Relaxed structures: Fm-3m LaBi(100) on P4/nmm CaHCl(001)

5 cells of LaBi(100) on 8 of CaHCl(001), with [031] along [110]; the film is strained by +2.7% and +2.7% in the plane and −0.6% along its normal. The learned potential PET-MAD placed the film on the substrate, for up to three pairs of terminations. DFT then relaxed up to 6 Å on each side of the interface, with the rest of the substrate held and the rest of the film rigid, and the same atoms of each slab alone.

The interface (20 Bi, 48 Ca, 48 Cl, 48 H and 20 La atoms), relaxed in r2SCAN+rVV10:
184
Lattice="7.6155 7.6155 0 -7.6155 7.6155 0 0 0 44.8" pbc="T T F"
Cl -1.903 3.813 6.553
Cl 1.905 3.813 6.553
Cl -5.71 7.621 6.553
Cl -1.903 7.621 6.553
Cl 1.905 7.621 6.553
Cl 5.713 7.621 6.553
Cl -1.903 11.429 6.553
Cl 1.905 11.429 6.553
Ca 0.002 1.907 7.701
Ca -3.806 5.715 7.701
Ca 0.002 5.715 7.701
Ca 3.81 5.715 7.701
Ca -3.806 9.522 7.701
Ca 0.002 9.522 7.701
Ca 3.81 9.522 7.701
Ca 0.002 13.33 7.701
H -0.001 0.002 9.011
H -1.905 1.907 9.01
H 1.902 1.907 9.01
H -3.809 3.809 9.011
H -0.001 3.809 9.011
H 3.806 3.809 9.011
H -5.713 5.715 9.01
H -1.905 5.715 9.01
H 1.902 5.715 9.01
H 5.71 5.715 9.01
H -3.809 7.617 9.011
H -0.001 7.617 9.011
H 3.806 7.617 9.011
H -1.905 9.523 9.01
H 1.902 9.523 9.01
H -0.001 11.425 9.011
Ca -1.906 3.811 10.322
Ca 1.901 3.811 10.322
Ca -5.714 7.618 10.322
Ca -1.906 7.618 10.322
Ca 1.901 7.618 10.322
Ca 5.709 7.618 10.322
Ca -1.906 11.426 10.322
Ca 1.901 11.426 10.322
Cl 0 1.904 11.381
Cl -3.808 5.712 11.381
Cl 0 5.712 11.381
Cl 3.808 5.712 11.381
Cl -3.808 9.519 11.381
Cl 0 9.519 11.381
Cl 3.808 9.519 11.381
Cl 0 13.327 11.381
Cl -1.904 3.808 13.425
Cl 1.904 3.808 13.425
Cl -5.712 7.615 13.425
Cl -1.904 7.615 13.425
Cl 1.904 7.615 13.425
Cl 5.712 7.615 13.425
Cl -1.904 11.423 13.425
Cl 1.904 11.423 13.425
Ca 0 1.904 14.485
Ca -3.808 5.712 14.485
Ca 0 5.712 14.485
Ca 3.808 5.712 14.485
Ca -3.808 9.519 14.485
Ca 0 9.519 14.485
Ca 3.808 9.519 14.485
Ca 0 13.327 14.485
H 0 0 15.807
H -1.904 1.904 15.807
H 1.904 1.904 15.807
H -3.808 3.808 15.807
H 0 3.808 15.807
H 3.808 3.808 15.807
H -5.712 5.712 15.807
H -1.904 5.712 15.807
H 1.904 5.712 15.807
H 5.712 5.712 15.807
H -3.808 7.616 15.807
H 0 7.615 15.807
H 3.808 7.615 15.807
H -1.904 9.519 15.807
H 1.904 9.519 15.807
H 0 11.423 15.807
Ca -1.904 3.808 17.129
Ca 1.904 3.808 17.129
Ca -5.712 7.615 17.129
Ca -1.904 7.615 17.129
Ca 1.904 7.615 17.129
Ca 5.712 7.615 17.129
Ca -1.904 11.423 17.129
Ca 1.904 11.423 17.129
Cl 0 1.904 18.189
Cl -3.808 5.712 18.189
Cl 0 5.712 18.189
Cl 3.808 5.712 18.189
Cl -3.808 9.519 18.189
Cl 0 9.519 18.189
Cl 3.808 9.519 18.189
Cl 0 13.327 18.189
Cl -1.904 3.808 20.233
Cl 1.904 3.808 20.233
Cl -5.712 7.615 20.233
Cl -1.904 7.615 20.233
Cl 1.904 7.615 20.233
Cl 5.712 7.615 20.233
Cl -1.904 11.423 20.233
Cl 1.904 11.423 20.233
Ca -0.014 1.921 21.328
Ca -3.789 5.72 21.284
Ca 0.011 5.691 21.321
Ca 3.791 5.704 21.281
Ca -3.826 9.507 21.277
Ca 0.01 9.505 21.259
Ca 3.824 9.533 21.285
Ca -0.007 13.345 21.258
H 5.684 5.721 22.529
H -1.911 9.491 22.533
H 1.936 9.518 22.538
H 0.002 11.429 22.483
H -0.017 0.03 22.606
H -3.776 3.843 22.615
H 3.774 3.774 22.585
H -5.702 5.741 22.557
H 1.913 5.694 22.65
H -3.808 7.612 22.576
H 0.02 7.581 22.597
H 3.809 7.626 22.627
H -1.921 1.924 22.679
H 1.868 1.911 22.668
H -0.003 3.804 22.741
H -1.867 5.696 22.676
Ca -1.89 11.399 23.752
Ca 1.878 11.452 23.779
Ca -5.723 7.595 23.901
Ca -1.884 7.641 23.884
Ca 5.692 7.573 23.908
Ca 1.922 7.653 23.895
Ca 1.95 3.789 24.034
Ca -1.943 3.829 24.075
Cl 0.039 9.585 24.825
Cl -0.069 13.26 24.852
Cl 3.918 5.592 25.017
Cl -3.742 9.429 25.009
Cl -3.838 5.834 25.054
Cl 3.65 9.664 25.085
Cl -0.123 1.787 25.218
Cl 0.164 5.805 25.211
Bi 2.39 3.03 28.293
Bi -2.167 4.446 28.281
Bi 3.937 7.54 28.318
Bi -0.693 9.059 28.329
Bi 0.924 13.629 28.33
La -0.605 1.459 28.387
La 0.834 6.013 28.384
La -3.699 7.537 28.398
La 2.426 10.543 28.431
La -2.179 12.146 28.457
La 2.392 2.979 31.592
La -2.161 4.489 31.586
Bi 0.873 6.02 31.649
Bi -3.691 7.542 31.639
La 3.925 7.544 31.607
La -0.648 9.056 31.611
La 0.887 13.641 31.611
Bi -0.639 1.449 31.651
Bi 2.403 10.584 31.652
Bi -2.167 12.114 31.66
Bi 2.397 2.973 34.884
Bi -2.173 4.496 34.884
Bi 3.92 7.543 34.884
Bi -0.65 9.066 34.884
Bi 0.873 13.635 34.884
La -0.641 1.45 34.961
La 0.882 6.02 34.961
La -3.687 7.543 34.961
La 2.406 10.589 34.961
La -2.164 12.112 34.961
La 2.4 2.98 38.07
La -2.169 4.503 38.07
La 3.923 7.549 38.07
La -0.646 9.072 38.07
La 0.877 13.641 38.07
Bi -0.646 1.453 38.224
Bi 0.877 6.022 38.224
Bi -3.692 7.546 38.224
Bi 2.401 10.592 38.224
Bi -2.169 12.115 38.224

The strained slab of Fm-3m LaBi(100) alone (20 Bi and 20 La atoms), relaxed in r2SCAN+rVV10:
40
Lattice="7.6155 7.6155 0 -7.6155 7.6155 0 0 0 23.04" pbc="T T F"
Bi 2.408 2.981 6.544
Bi -2.161 4.504 6.544
Bi 3.931 7.55 6.544
Bi -0.638 9.073 6.544
Bi 0.885 13.642 6.544
La -0.638 1.457 6.709
La 0.885 6.027 6.709
La -3.684 7.55 6.709
La 2.408 10.596 6.709
La -2.161 12.119 6.709
Bi -0.636 1.453 9.922
La 2.41 2.976 9.854
La -2.159 4.499 9.854
Bi 0.887 6.022 9.922
Bi -3.682 7.546 9.922
La 3.933 7.546 9.854
La -0.636 9.069 9.854
Bi 2.41 10.592 9.922
Bi -2.159 12.115 9.922
La 0.887 13.638 9.854
Bi 2.408 2.969 13.145
Bi -2.161 4.492 13.145
Bi 3.931 7.538 13.145
Bi -0.638 9.061 13.145
Bi 0.885 13.63 13.145
La -0.629 1.446 13.222
La 0.894 6.015 13.222
La -3.676 7.538 13.222
La 2.417 10.584 13.222
La -2.152 12.107 13.222
La 2.412 2.975 16.33
La -2.158 4.498 16.33
La 3.935 7.544 16.33
La -0.635 9.068 16.33
La 0.888 13.637 16.33
Bi -0.634 1.449 16.484
Bi 0.889 6.018 16.484
Bi -3.681 7.541 16.484
Bi 2.412 10.587 16.484
Bi -2.157 12.11 16.484
